Relaxed structures: Fm-3m Al(100) on P-4m2 CdZnTe2(100) [zincblende (110)]

15 cells of Al(100) on 4 of CdZnTe2(100), with [01-2] along [010]; the film is strained by −0.4% and −4.3% in the plane and +2.8% along its normal. The learned potential PET-MAD placed the film on the substrate, for up to three pairs of terminations. DFT then relaxed up to 6 Å on each side of the interface, with the rest of the substrate held and the rest of the film rigid, and the same atoms of each slab alone.

The interface (Al90Cd20Te40Zn20), relaxed in r2SCAN+rVV10:
170
Lattice="-8.861 0 0 -4.4305 -12.7613 0 0 0 46.08" pbc="T T F"
Te -8.863 -11.117 6.557
Te -4.432 -11.117 6.557
Te -8.863 -4.736 6.557
Te -4.432 -4.736 6.557
Zn -11.08 -9.983 7.346
Zn -6.649 -9.983 7.346
Zn -6.649 -3.603 7.346
Zn -2.219 -3.603 7.346
Cd -8.86 -12.674 8.901
Cd -4.429 -12.674 8.901
Cd -8.86 -6.293 8.901
Cd -4.429 -6.293 8.901
Te -11.077 -8.044 9.071
Te -6.646 -8.044 9.071
Te -6.646 -1.663 9.071
Te -2.216 -1.663 9.071
Te -8.861 -11.034 11.226
Te -4.431 -11.034 11.226
Zn -11.076 -9.571 11.226
Zn -6.646 -9.571 11.226
Te -8.861 -4.653 11.226
Te -4.431 -4.653 11.226
Zn -6.646 -3.19 11.226
Zn -2.215 -3.19 11.226
Te -11.076 -8.108 13.441
Te -6.646 -8.108 13.441
Cd -8.861 -6.381 13.441
Cd -4.431 -6.381 13.441
Te -6.646 -1.727 13.441
Te -2.215 -1.727 13.441
Cd -4.431 0 13.441
Cd 0 0 13.441
Te -8.861 -11.034 15.656
Te -4.431 -11.034 15.656
Zn -11.076 -9.571 15.656
Zn -6.646 -9.571 15.656
Te -8.861 -4.653 15.656
Te -4.431 -4.653 15.656
Zn -6.646 -3.19 15.656
Zn -2.215 -3.19 15.656
Te -11.076 -8.108 17.872
Te -6.646 -8.108 17.872
Cd -8.861 -6.381 17.872
Cd -4.431 -6.381 17.872
Te -6.646 -1.727 17.872
Te -2.215 -1.727 17.872
Cd -4.431 0 17.872
Cd 0 0 17.872
Te -8.861 -11.034 20.087
Te -4.431 -11.034 20.087
Zn -11.076 -9.571 20.087
Zn -6.646 -9.571 20.087
Te -8.861 -4.653 20.087
Te -4.431 -4.653 20.087
Zn -6.646 -3.19 20.087
Zn -2.215 -3.19 20.087
Te -6.643 -1.661 22.223
Cd -8.85 -12.72 22.341
Cd -4.442 -12.739 22.318
Te -11.055 -8.103 22.272
Te -6.653 -8.098 22.264
Cd -8.857 -6.359 22.328
Cd -4.422 -6.409 22.296
Te -2.217 -1.698 22.267
Zn -6.644 -9.582 24.438
Zn -6.633 -3.166 24.357
Zn -2.202 -3.222 24.417
Te -4.416 -11.02 24.54
Zn -11.053 -9.582 24.465
Te -8.824 -4.631 24.541
Te -4.443 -4.619 24.459
Te -8.853 -11.046 24.604
Te -11.159 -7.827 26.452
Te -6.597 -8.068 26.572
Te -6.598 -1.715 26.566
Te -2.198 -1.741 26.611
Cd -4.417 -12.632 26.809
Cd -8.876 -6.172 26.914
Cd -4.5 -5.962 26.898
Cd -8.784 -12.493 27.044
Al -5.997 -9.275 29.094
Al -6.877 -3.238 29.052
Al -11.315 -7.68 29.227
Al -4.25 -4.217 29.213
Al -6.896 -11.8 29.315
Al -9.583 -10.915 29.263
Al -12.259 -10.191 29.299
Al -10.438 -5.071 29.282
Al -9.536 -2.532 29.274
Al -3.345 -1.657 29.296
Al -8.64 -8.411 29.398
Al -7.747 -5.797 29.374
Al -5.954 -0.724 29.381
Al -13.097 -12.712 29.472
Al -5.118 -6.746 29.47
Al -8.645 -12.681 31.347
Al -7.784 -10.14 31.342
Al -6.876 -7.619 31.339
Al -9.547 -6.74 31.347
Al -3.322 -5.886 31.329
Al -2.472 -3.338 31.307
Al -5.108 -2.488 31.322
Al -7.742 -1.68 31.334
Al -1.574 -0.807 31.325
Al -11.302 -11.833 31.371
Al -5.137 -10.972 31.366
Al -10.449 -9.282 31.365
Al -4.222 -8.458 31.35
Al -5.999 -5.003 31.355
Al -8.663 -4.189 31.356
Al -13.081 -12.704 33.386
Al -6.874 -11.853 33.4
Al -9.529 -10.988 33.402
Al -12.208 -10.146 33.416
Al -6.012 -9.285 33.4
Al -8.657 -8.439 33.414
Al -11.311 -7.595 33.388
Al -5.108 -6.738 33.386
Al -7.764 -5.897 33.39
Al -10.416 -5.03 33.394
Al -4.22 -4.192 33.393
Al -6.888 -3.333 33.404
Al -9.553 -2.482 33.395
Al -3.343 -1.645 33.392
Al -5.985 -0.799 33.389
Al -8.655 -12.697 35.401
Al -11.314 -11.846 35.401
Al -5.111 -10.996 35.401
Al -7.769 -10.145 35.401
Al -10.427 -9.294 35.401
Al -4.225 -8.443 35.401
Al -6.883 -7.593 35.401
Al -9.541 -6.742 35.401
Al -3.339 -5.891 35.401
Al -5.997 -5.04 35.401
Al -8.655 -4.19 35.401
Al -2.453 -3.339 35.401
Al -5.111 -2.488 35.401
Al -7.769 -1.637 35.401
Al -1.566 -0.787 35.401
Al -13.087 -12.698 37.458
Al -6.884 -11.848 37.458
Al -9.543 -10.997 37.458
Al -12.201 -10.146 37.458
Al -5.998 -9.295 37.458
Al -8.657 -8.445 37.458
Al -11.315 -7.594 37.458
Al -5.112 -6.743 37.458
Al -7.771 -5.892 37.458
Al -10.429 -5.042 37.458
Al -4.226 -4.191 37.458
Al -6.884 -3.34 37.458
Al -9.543 -2.489 37.458
Al -3.34 -1.639 37.458
Al -5.998 -0.788 37.458
Al -8.654 -12.699 39.524
Al -11.313 -11.848 39.524
Al -5.11 -10.997 39.524
Al -7.768 -10.146 39.524
Al -10.427 -9.296 39.524
Al -4.224 -8.445 39.524
Al -6.882 -7.594 39.524
Al -9.54 -6.743 39.524
Al -3.338 -5.893 39.524
Al -5.996 -5.042 39.524
Al -8.654 -4.191 39.524
Al -2.452 -3.34 39.524
Al -5.11 -2.49 39.524
Al -7.768 -1.639 39.524
Al -1.565 -0.788 39.524

The strained slab of Fm-3m Al(100) alone (Al90), relaxed in r2SCAN+rVV10:
90
Lattice="-8.861 0 0 -4.4305 -12.7613 0 0 0 24" pbc="T T F"
Al -13.08 -12.704 6.961
Al -6.878 -11.853 6.961
Al -9.536 -11.002 6.961
Al -12.194 -10.151 6.961
Al -5.992 -9.3 6.961
Al -8.65 -8.45 6.961
Al -11.308 -7.599 6.961
Al -5.105 -6.748 6.961
Al -7.764 -5.897 6.961
Al -10.422 -5.047 6.961
Al -4.219 -4.196 6.961
Al -6.878 -3.345 6.961
Al -9.536 -2.494 6.961
Al -3.333 -1.644 6.961
Al -5.992 -0.793 6.961
Al -8.65 -12.704 9.005
Al -11.308 -11.853 9.005
Al -5.106 -11.002 9.005
Al -7.764 -10.151 9.005
Al -10.422 -9.3 9.005
Al -4.219 -8.45 9.005
Al -6.878 -7.599 9.005
Al -9.536 -6.748 9.005
Al -3.333 -5.897 9.005
Al -5.992 -5.047 9.005
Al -8.65 -4.196 9.005
Al -2.447 -3.345 9.005
Al -5.106 -2.494 9.005
Al -7.764 -1.644 9.005
Al -1.561 -0.793 9.005
Al -13.081 -12.704 11.041
Al -6.878 -11.853 11.041
Al -9.536 -11.002 11.041
Al -12.195 -10.151 11.041
Al -5.992 -9.3 11.041
Al -8.65 -8.45 11.041
Al -11.309 -7.599 11.041
Al -5.106 -6.748 11.041
Al -7.764 -5.897 11.041
Al -10.422 -5.047 11.041
Al -4.22 -4.196 11.041
Al -6.878 -3.345 11.041
Al -9.536 -2.494 11.041
Al -3.334 -1.644 11.041
Al -5.992 -0.793 11.041
Al -8.65 -12.703 13.023
Al -11.309 -11.853 13.023
Al -5.106 -11.002 13.023
Al -7.764 -10.151 13.023
Al -10.422 -9.3 13.023
Al -4.22 -8.45 13.023
Al -6.878 -7.599 13.023
Al -9.536 -6.748 13.023
Al -3.334 -5.897 13.023
Al -5.992 -5.047 13.023
Al -8.65 -4.196 13.023
Al -2.448 -3.345 13.023
Al -5.106 -2.494 13.023
Al -7.764 -1.644 13.023
Al -1.562 -0.793 13.023
Al -13.082 -12.705 15.08
Al -6.88 -11.854 15.08
Al -9.538 -11.003 15.08
Al -12.196 -10.152 15.08
Al -5.993 -9.302 15.08
Al -8.652 -8.451 15.08
Al -11.31 -7.6 15.08
Al -5.107 -6.749 15.08
Al -7.766 -5.899 15.08
Al -10.424 -5.048 15.08
Al -4.221 -4.197 15.08
Al -6.88 -3.346 15.08
Al -9.538 -2.496 15.08
Al -3.335 -1.645 15.08
Al -5.993 -0.794 15.08
Al -8.649 -12.705 17.147
Al -11.308 -11.854 17.147
Al -5.105 -11.004 17.147
Al -7.763 -10.153 17.147
Al -10.422 -9.302 17.147
Al -4.219 -8.451 17.147
Al -6.877 -7.601 17.147
Al -9.536 -6.75 17.147
Al -3.333 -5.899 17.147
Al -5.991 -5.048 17.147
Al -8.649 -4.197 17.147
Al -2.447 -3.347 17.147
Al -5.105 -2.496 17.147
Al -7.763 -1.645 17.147
Al -1.561 -0.794 17.147

The interface (Al90Cd20Te40Zn20), relaxed in r2SCAN+rVV10:
170
Lattice="-8.861 0 0 -4.4305 -12.7613 0 0 0 46.08" pbc="T T F"
Te -11.08 -8.296 6.724
Te -6.65 -8.296 6.724
Te -6.65 -1.916 6.724
Te -2.219 -1.916 6.724
Cd -8.865 -6.842 7.443
Cd -4.434 -6.842 7.443
Cd -8.865 -0.461 7.443
Cd -4.434 -0.461 7.443
Zn -11.079 -9.532 9.03
Zn -6.648 -9.532 9.03
Zn -6.648 -3.151 9.03
Zn -2.218 -3.151 9.03
Te -8.864 -11.014 9.089
Te -4.434 -11.014 9.089
Te -8.864 -4.633 9.089
Te -4.434 -4.633 9.089
Te -11.076 -8.108 11.293
Te -6.646 -8.108 11.293
Cd -8.861 -6.381 11.293
Cd -4.431 -6.381 11.293
Te -6.646 -1.727 11.293
Te -2.215 -1.727 11.293
Cd -4.431 0 11.293
Cd 0 0 11.293
Te -8.861 -11.034 13.509
Te -4.431 -11.034 13.509
Zn -11.076 -9.571 13.509
Zn -6.646 -9.571 13.509
Te -8.861 -4.653 13.509
Te -4.431 -4.653 13.509
Zn -6.646 -3.19 13.509
Zn -2.215 -3.19 13.509
Te -11.076 -8.108 15.724
Te -6.646 -8.108 15.724
Cd -8.861 -6.381 15.724
Cd -4.431 -6.381 15.724
Te -6.646 -1.727 15.724
Te -2.215 -1.727 15.724
Cd -4.431 0 15.724
Cd 0 0 15.724
Te -8.861 -11.034 17.939
Te -4.431 -11.034 17.939
Zn -11.076 -9.571 17.939
Zn -6.646 -9.571 17.939
Te -8.861 -4.653 17.939
Te -4.431 -4.653 17.939
Zn -6.646 -3.19 17.939
Zn -2.215 -3.19 17.939
Te -11.076 -8.108 20.154
Te -6.646 -8.108 20.154
Cd -8.861 -6.381 20.154
Cd -4.431 -6.381 20.154
Te -6.646 -1.727 20.154
Te -2.215 -1.727 20.154
Cd -4.431 0 20.154
Cd 0 0 20.154
Te -8.877 -11.014 22.334
Zn -6.647 -3.215 22.343
Te -4.447 -11.033 22.362
Zn -11.106 -9.569 22.365
Zn -6.663 -9.577 22.373
Te -8.858 -4.678 22.376
Te -4.447 -4.68 22.369
Zn -2.217 -3.242 22.361
Cd -4.31 -0.097 24.409
Te -11.162 -8.093 24.549
Cd -4.588 -6.487 24.52
Te -6.57 -1.732 24.515
Cd -8.819 -0.108 24.478
Cd -8.902 -6.452 24.554
Te -2.158 -1.809 24.628
Te -6.754 -8.218 24.675
Te -9.166 -11.125 26.618
Te -4.685 -11.101 26.642
Te -4.25 -4.634 26.605
Zn -11.35 -9.557 26.726
Te -8.743 -4.549 26.655
Zn -6.454 -3.134 26.751
Zn -7.097 -9.073 27.228
Zn -1.83 -2.28 27.26
Al -9.761 -12.447 29.039
Al -12.413 -11.692 29.102
Al -5.405 -8.209 29.136
Al -8.051 -7.361 29.096
Al -4.489 -5.716 29.076
Al -7.168 -4.821 29.109
Al -3.609 -3.095 29.132
Al -6.291 -2.194 29.105
Al -8.946 -1.431 29.138
Al -2.711 -0.565 29.108
Al -6.253 -10.793 29.175
Al -8.903 -9.866 29.197
Al -11.597 -9.017 29.187
Al -10.687 -6.538 29.21
Al -9.874 -3.996 29.182
Al -5.365 -12.477 31.147
Al -10.693 -10.802 31.121
Al -4.477 -9.935 31.115
Al -5.386 -3.978 31.1
Al -8.043 -3.128 31.123
Al -8.042 -11.629 31.165
Al -7.154 -9.054 31.193
Al -9.828 -8.229 31.208
Al -3.634 -7.369 31.2
Al -6.263 -6.522 31.171
Al -8.929 -5.679 31.162
Al -2.76 -4.824 31.174
Al -1.864 -2.25 31.188
Al -4.517 -1.413 31.155
Al -7.149 -0.588 31.183
Al -9.815 -12.484 33.211
Al -12.479 -11.626 33.2
Al -6.264 -10.786 33.218
Al -8.926 -9.947 33.212
Al -11.591 -9.081 33.215
Al -5.387 -8.231 33.223
Al -8.043 -7.37 33.229
Al -10.709 -6.528 33.229
Al -4.515 -5.671 33.217
Al -7.151 -4.819 33.203
Al -9.812 -3.983 33.2
Al -3.633 -3.126 33.206
Al -6.274 -2.277 33.21
Al -8.927 -1.424 33.213
Al -2.729 -0.572 33.221
Al -5.388 -12.484 35.223
Al -8.046 -11.633 35.223
Al -10.704 -10.783 35.223
Al -4.502 -9.932 35.223
Al -7.16 -9.081 35.223
Al -9.818 -8.23 35.223
Al -3.616 -7.38 35.223
Al -6.274 -6.529 35.223
Al -8.932 -5.678 35.223
Al -2.729 -4.827 35.223
Al -5.388 -3.977 35.223
Al -8.046 -3.126 35.223
Al -1.843 -2.275 35.223
Al -4.502 -1.424 35.223
Al -7.16 -0.574 35.223
Al -9.82 -12.485 37.28
Al -12.478 -11.634 37.28
Al -6.275 -10.784 37.28
Al -8.934 -9.933 37.28
Al -11.592 -9.082 37.28
Al -5.389 -8.232 37.28
Al -8.047 -7.381 37.28
Al -10.706 -6.53 37.28
Al -4.503 -5.679 37.28
Al -7.161 -4.829 37.28
Al -9.82 -3.978 37.28
Al -3.617 -3.127 37.28
Al -6.275 -2.276 37.28
Al -8.934 -1.425 37.28
Al -2.731 -0.575 37.28
Al -5.387 -12.486 39.347
Al -8.045 -11.635 39.347
Al -10.704 -10.784 39.347
Al -4.501 -9.933 39.347
Al -7.159 -9.083 39.347
Al -9.817 -8.232 39.347
Al -3.615 -7.381 39.347
Al -6.273 -6.53 39.347
Al -8.931 -5.68 39.347
Al -2.729 -4.829 39.347
Al -5.387 -3.978 39.347
Al -8.045 -3.127 39.347
Al -1.843 -2.277 39.347
Al -4.501 -1.426 39.347
Al -7.159 -0.575 39.347
